Relaxed structures from a DFT study of SiClF adsorbed on Mo/Si-terminated tetragonal MoSi2(110)

They can include metastable forms and reference structures, such as a clean host or a free molecule. Learned potentials proposed many of the starting structures, and made any amorphous part.

A slab (ClFMo28Si57), relaxed in rev-vdW-DF2 with the first 42 atoms held:
87
Lattice="12.0174 0 0 -6.0044 10.4182 0 0 0 22.5" pbc="T T F"
Si 10.746 0.245 6
Mo 8.155 0.744 6
Si 5.564 1.243 6
Si 3.021 1.733 6
Mo 0.43 2.232 6
Si 9.857 2.732 6
Si 7.314 3.222 6
Mo 4.723 3.721 6
Si 2.132 4.22 6
Si -0.411 4.71 6
Mo -3.002 5.209 6
Si 6.424 5.708 6
Si 3.881 6.198 6
Mo 1.29 6.697 6
Si -1.301 7.197 6
Si -3.844 7.686 6
Mo 5.583 8.186 6
Si 2.992 8.685 6
Si 0.449 9.175 6
Mo -2.142 9.674 6
Si -4.733 10.173 6
Mo 0 0 8.274
Si 9.426 0.499 8.274
Si 6.884 0.989 8.274
Mo 4.293 1.488 8.274
Si 1.702 1.988 8.274
Si -0.841 2.477 8.274
Mo 8.585 2.977 8.274
Si 5.994 3.476 8.274
Si 3.451 3.966 8.274
Mo 0.86 4.465 8.274
Si -1.731 4.964 8.274
Si 7.744 5.454 8.274
Mo 5.153 5.953 8.274
Si 2.562 6.452 8.274
Si 0.019 6.942 8.274
Mo -2.572 7.441 8.274
Si 6.854 7.941 8.274
Si 4.312 8.431 8.274
Mo 1.721 8.93 8.274
Si -0.871 9.429 8.274
Si -3.413 9.919 8.274
Mo 8.154 0.745 10.511
Mo 0.43 2.23 10.514
Mo 4.726 3.733 10.537
Mo -2.996 5.207 10.513
Mo 1.284 6.698 10.514
Mo 5.579 8.172 10.546
Mo -2.142 9.675 10.517
Si 10.744 0.245 10.567
Si 5.564 1.246 10.569
Si 3.022 1.735 10.57
Si 9.858 2.729 10.567
Si 7.315 3.221 10.575
Si 2.13 4.218 10.576
Si -0.411 4.707 10.568
Si 6.443 5.704 10.554
Si 3.863 6.2 10.553
Si -1.298 7.198 10.569
Si -3.837 7.684 10.565
Si 2.986 8.684 10.569
Si 0.446 9.178 10.568
Si -4.731 10.174 10.57
Mo 4.296 1.496 12.723
Mo 8.59 2.972 12.724
Mo 0.858 4.461 12.724
Mo 5.158 5.96 12.746
Mo -2.571 7.44 12.721
Mo 1.716 8.931 12.721
Mo 6.01 10.413 12.721
Si 9.396 0.507 12.82
Si 6.908 0.988 12.817
Si 1.67 1.989 12.825
Si -0.814 2.473 12.821
Si -1.753 4.968 12.821
Si 7.779 5.444 12.828
Si 2.526 6.455 12.832
Si 0.044 6.937 12.828
Si 6.868 7.973 12.816
Si 4.311 8.463 12.832
Si -0.896 9.432 12.825
Si -3.376 9.926 12.834
Si 5.973 3.477 12.855
Si 3.479 3.96 12.853
Si 5.299 6.597 15.025
F 4.131 7.115 16.017
Cl 6.966 6.877 16.255

A slab (ClFMo28Si57), relaxed in rev-vdW-DF2 with the first 42 atoms held:
87
Lattice="12.0174 0 0 -6.0044 10.4182 0 0 0 22.5" pbc="T T F"
Si 10.746 0.245 6
Mo 8.155 0.744 6
Si 5.564 1.243 6
Si 3.021 1.733 6
Mo 0.43 2.232 6
Si 9.857 2.732 6
Si 7.314 3.222 6
Mo 4.723 3.721 6
Si 2.132 4.22 6
Si -0.411 4.71 6
Mo -3.002 5.209 6
Si 6.424 5.708 6
Si 3.881 6.198 6
Mo 1.29 6.697 6
Si -1.301 7.197 6
Si -3.844 7.686 6
Mo 5.583 8.186 6
Si 2.992 8.685 6
Si 0.449 9.175 6
Mo -2.142 9.674 6
Si -4.733 10.173 6
Mo 0 0 8.274
Si 9.426 0.499 8.274
Si 6.884 0.989 8.274
Mo 4.293 1.488 8.274
Si 1.702 1.988 8.274
Si -0.841 2.477 8.274
Mo 8.585 2.977 8.274
Si 5.994 3.476 8.274
Si 3.451 3.966 8.274
Mo 0.86 4.465 8.274
Si -1.731 4.964 8.274
Si 7.744 5.454 8.274
Mo 5.153 5.953 8.274
Si 2.562 6.452 8.274
Si 0.019 6.942 8.274
Mo -2.572 7.441 8.274
Si 6.854 7.941 8.274
Si 4.312 8.431 8.274
Mo 1.721 8.93 8.274
Si -0.871 9.429 8.274
Si -3.413 9.919 8.274
Mo 8.152 0.732 10.537
Mo 0.43 2.235 10.514
Mo 4.724 3.721 10.513
Mo -3.003 5.208 10.515
Mo 1.294 6.711 10.546
Mo 5.59 8.185 10.513
Mo -2.148 9.676 10.514
Si 10.748 0.247 10.575
Si 5.562 1.244 10.576
Si 3.021 1.735 10.568
Si 9.856 2.731 10.57
Si 7.314 3.219 10.569
Si 2.134 4.22 10.569
Si -0.413 4.71 10.569
Si 6.427 5.705 10.568
Si 3.887 6.199 10.568
Si -1.307 7.199 10.567
Si -3.846 7.685 10.569
Si 3.011 8.683 10.555
Si 0.431 9.179 10.552
Si -4.733 10.176 10.568
Mo 0.003 0.004 12.723
Mo 4.288 1.492 12.726
Mo 8.582 2.969 12.723
Mo 0.861 4.471 12.722
Mo 5.157 5.954 12.72
Mo -2.575 7.442 12.721
Mo 1.721 8.924 12.746
Si 1.675 1.994 12.821
Si -0.809 2.475 12.825
Si 5.97 3.477 12.819
Si 3.482 3.957 12.823
Si -1.769 4.958 12.829
Si 7.768 5.451 12.824
Si 2.559 6.42 12.833
Si 0.004 6.914 12.82
Si 6.831 7.948 12.827
Si 4.35 8.429 12.827
Si -0.903 9.437 12.833
Si -3.39 9.914 12.822
Si 9.403 0.508 12.851
Si 6.907 0.985 12.856
Si 1.683 8.297 15.031
F 0.421 8.097 16.022
Cl 3.227 7.632 16.271

A slab (ClFMo28Si57), relaxed in rev-vdW-DF2 with the first 42 atoms held:
87
Lattice="12.0174 0 0 -6.0044 10.4182 0 0 0 22.5" pbc="T T F"
Si 10.746 0.245 6
Mo 8.155 0.744 6
Si 5.564 1.243 6
Si 3.021 1.733 6
Mo 0.43 2.232 6
Si 9.857 2.732 6
Si 7.314 3.222 6
Mo 4.723 3.721 6
Si 2.132 4.22 6
Si -0.411 4.71 6
Mo -3.002 5.209 6
Si 6.424 5.708 6
Si 3.881 6.198 6
Mo 1.29 6.697 6
Si -1.301 7.197 6
Si -3.844 7.686 6
Mo 5.583 8.186 6
Si 2.992 8.685 6
Si 0.449 9.175 6
Mo -2.142 9.674 6
Si -4.733 10.173 6
Mo 0 0 8.274
Si 9.426 0.499 8.274
Si 6.884 0.989 8.274
Mo 4.293 1.488 8.274
Si 1.702 1.988 8.274
Si -0.841 2.477 8.274
Mo 8.585 2.977 8.274
Si 5.994 3.476 8.274
Si 3.451 3.966 8.274
Mo 0.86 4.465 8.274
Si -1.731 4.964 8.274
Si 7.744 5.454 8.274
Mo 5.153 5.953 8.274
Si 2.562 6.452 8.274
Si 0.019 6.942 8.274
Mo -2.572 7.441 8.274
Si 6.854 7.941 8.274
Si 4.312 8.431 8.274
Mo 1.721 8.93 8.274
Si -0.871 9.429 8.274
Si -3.413 9.919 8.274
Mo 8.155 0.745 10.517
Mo 0.429 2.233 10.511
Mo 4.723 3.719 10.514
Mo -2.999 5.221 10.537
Mo 1.297 6.695 10.513
Mo 5.577 8.186 10.514
Mo -2.146 9.66 10.546
Si 10.743 0.248 10.568
Si 5.566 1.243 10.571
Si 3.019 1.733 10.568
Si 9.856 2.734 10.569
Si 7.314 3.223 10.57
Si 2.133 4.218 10.567
Si -0.41 4.709 10.575
Si 6.422 5.706 10.576
Si 3.882 6.196 10.568
Si -1.282 7.193 10.553
Si -3.862 7.689 10.553
Si 2.994 8.686 10.569
Si 0.455 9.173 10.567
Si -4.739 10.173 10.568
Mo 12.012 0.002 12.721
Mo 4.289 1.483 12.722
Mo 8.588 2.985 12.723
Mo 0.865 4.461 12.724
Mo 5.151 5.949 12.724
Mo -2.568 7.447 12.745
Mo 1.721 8.928 12.721
Si 9.4 0.502 12.825
Si 6.921 0.996 12.833
Si 1.671 1.995 12.82
Si -0.817 2.476 12.817
Si 5.962 3.477 12.826
Si 3.478 3.961 12.821
Si 2.539 6.456 12.822
Si 0.054 6.932 12.827
Si 6.819 7.944 12.833
Si 4.336 8.425 12.828
Si -0.86 9.461 12.822
Si -3.415 9.95 12.83
Si -1.752 4.965 12.855
Si 7.77 5.448 12.852
Si -2.419 8.057 15.031
F -3.569 8.616 16.02
Cl -0.751 8.245 16.273

A slab (ClFMo28Si57), relaxed in rev-vdW-DF2 with the first 42 atoms held:
87
Lattice="12.0174 0 0 -6.0044 10.4182 0 0 0 22.5" pbc="T T F"
Si 10.746 0.245 6
Mo 8.155 0.744 6
Si 5.564 1.243 6
Si 3.021 1.733 6
Mo 0.43 2.232 6
Si 9.857 2.732 6
Si 7.314 3.222 6
Mo 4.723 3.721 6
Si 2.132 4.22 6
Si -0.411 4.71 6
Mo -3.002 5.209 6
Si 6.424 5.708 6
Si 3.881 6.198 6
Mo 1.29 6.697 6
Si -1.301 7.197 6
Si -3.844 7.686 6
Mo 5.583 8.186 6
Si 2.992 8.685 6
Si 0.449 9.175 6
Mo -2.142 9.674 6
Si -4.733 10.173 6
Mo 0 0 8.274
Si 9.426 0.499 8.274
Si 6.884 0.989 8.274
Mo 4.293 1.488 8.274
Si 1.702 1.988 8.274
Si -0.841 2.477 8.274
Mo 8.585 2.977 8.274
Si 5.994 3.476 8.274
Si 3.451 3.966 8.274
Mo 0.86 4.465 8.274
Si -1.731 4.964 8.274
Si 7.744 5.454 8.274
Mo 5.153 5.953 8.274
Si 2.562 6.452 8.274
Si 0.019 6.942 8.274
Mo -2.572 7.441 8.274
Si 6.854 7.941 8.274
Si 4.312 8.431 8.274
Mo 1.721 8.93 8.274
Si -0.871 9.429 8.274
Si -3.413 9.919 8.274
Mo 8.155 0.742 10.514
Mo 0.433 2.245 10.537
Mo 4.729 3.718 10.513
Mo 9.009 5.21 10.514
Mo 1.286 6.684 10.546
Mo 5.583 8.186 10.517
Mo -2.143 9.674 10.511
Si 10.746 0.246 10.57
Si 5.565 1.241 10.567
Si 3.022 1.732 10.575
Si 9.855 2.73 10.576
Si 7.314 3.219 10.568
Si 2.15 4.216 10.554
Si -0.43 4.712 10.553
Si 6.426 5.709 10.569
Si 3.887 6.196 10.566
Si -1.307 7.196 10.568
Si -3.847 7.689 10.568
Si 2.994 8.685 10.571
Si 0.447 9.174 10.567
Si -4.734 10.175 10.569
Mo 0.003 0.008 12.723
Mo 4.297 1.484 12.724
Mo 8.583 2.972 12.724
Mo 0.864 4.47 12.746
Mo 5.154 5.951 12.721
Mo -2.578 7.443 12.721
Mo 1.717 8.925 12.722
Si 9.394 0.5 12.826
Si 6.911 0.984 12.821
Si 5.971 3.479 12.821
Si 3.486 3.955 12.828
Si -1.766 4.966 12.832
Si 7.768 5.448 12.827
Si 2.573 6.484 12.821
Si 0.017 6.974 12.83
Si 6.829 7.943 12.824
Si 4.349 8.437 12.834
Si -0.901 9.436 12.819
Si -3.389 9.918 12.817
Si 1.68 1.988 12.855
Si -0.815 2.471 12.852
Si 1.012 5.093 15.028
F -0.142 5.643 16.019
Cl 2.68 5.309 16.266

A slab (ClFMo28Si57), relaxed in rev-vdW-DF2 with the first 42 atoms held:
87
Lattice="12.0174 0 0 -6.0044 10.4182 0 0 0 22.5" pbc="T T F"
Si 10.746 0.245 6
Mo 8.155 0.744 6
Si 5.564 1.243 6
Si 3.021 1.733 6
Mo 0.43 2.232 6
Si 9.857 2.732 6
Si 7.314 3.222 6
Mo 4.723 3.721 6
Si 2.132 4.22 6
Si -0.411 4.71 6
Mo -3.002 5.209 6
Si 6.424 5.708 6
Si 3.881 6.198 6
Mo 1.29 6.697 6
Si -1.301 7.197 6
Si -3.844 7.686 6
Mo 5.583 8.186 6
Si 2.992 8.685 6
Si 0.449 9.175 6
Mo -2.142 9.674 6
Si -4.733 10.173 6
Mo 0 0 8.274
Si 9.426 0.499 8.274
Si 6.884 0.989 8.274
Mo 4.293 1.488 8.274
Si 1.702 1.988 8.274
Si -0.841 2.477 8.274
Mo 8.585 2.977 8.274
Si 5.994 3.476 8.274
Si 3.451 3.966 8.274
Mo 0.86 4.465 8.274
Si -1.731 4.964 8.274
Si 7.744 5.454 8.274
Mo 5.153 5.953 8.274
Si 2.562 6.452 8.274
Si 0.019 6.942 8.274
Mo -2.572 7.441 8.274
Si 6.854 7.941 8.274
Si 4.312 8.431 8.274
Mo 1.721 8.93 8.274
Si -0.871 9.429 8.274
Si -3.413 9.919 8.274
Mo 8.154 0.726 10.528
Mo 0.434 2.255 10.538
Mo 4.73 3.716 10.51
Mo 9.01 5.205 10.513
Si 3.906 6.192 10.526
Mo 1.281 6.693 10.541
Si -1.327 7.194 10.537
Mo 5.582 8.188 10.514
Mo -2.144 9.675 10.516
Si 10.748 0.251 10.572
Si 5.568 1.238 10.573
Si 3.021 1.731 10.577
Si 9.86 2.727 10.575
Si 7.314 3.211 10.566
Si 2.145 4.22 10.563
Si -0.421 4.713 10.584
Si 6.437 5.704 10.563
Si -3.86 7.692 10.562
Si 2.996 8.688 10.583
Si 0.445 9.178 10.584
Si -4.734 10.182 10.574
Mo 0.006 0.024 12.726
Mo 4.291 1.483 12.725
Mo 8.58 2.958 12.716
Mo 5.166 5.941 12.702
Si 2.664 6.42 12.692
Si -0.087 7.023 12.735
Mo -2.598 7.433 12.702
Si 9.406 0.503 12.83
Si 6.918 0.971 12.839
Si 5.985 3.469 12.82
Si 3.512 3.95 12.839
Mo 0.897 4.533 12.803
Si 7.766 5.442 12.831
Si 6.815 7.954 12.834
Si 4.364 8.441 12.832
Mo 1.734 8.885 12.783
Si -0.923 9.45 12.848
Si -3.401 9.905 12.83
Si 1.68 2.022 12.855
Si -0.801 2.5 12.865
Si -1.798 4.953 12.854
Si 0.762 5.952 14.803
Cl 1.726 7.921 15.322
F -0.232 5.934 16.079
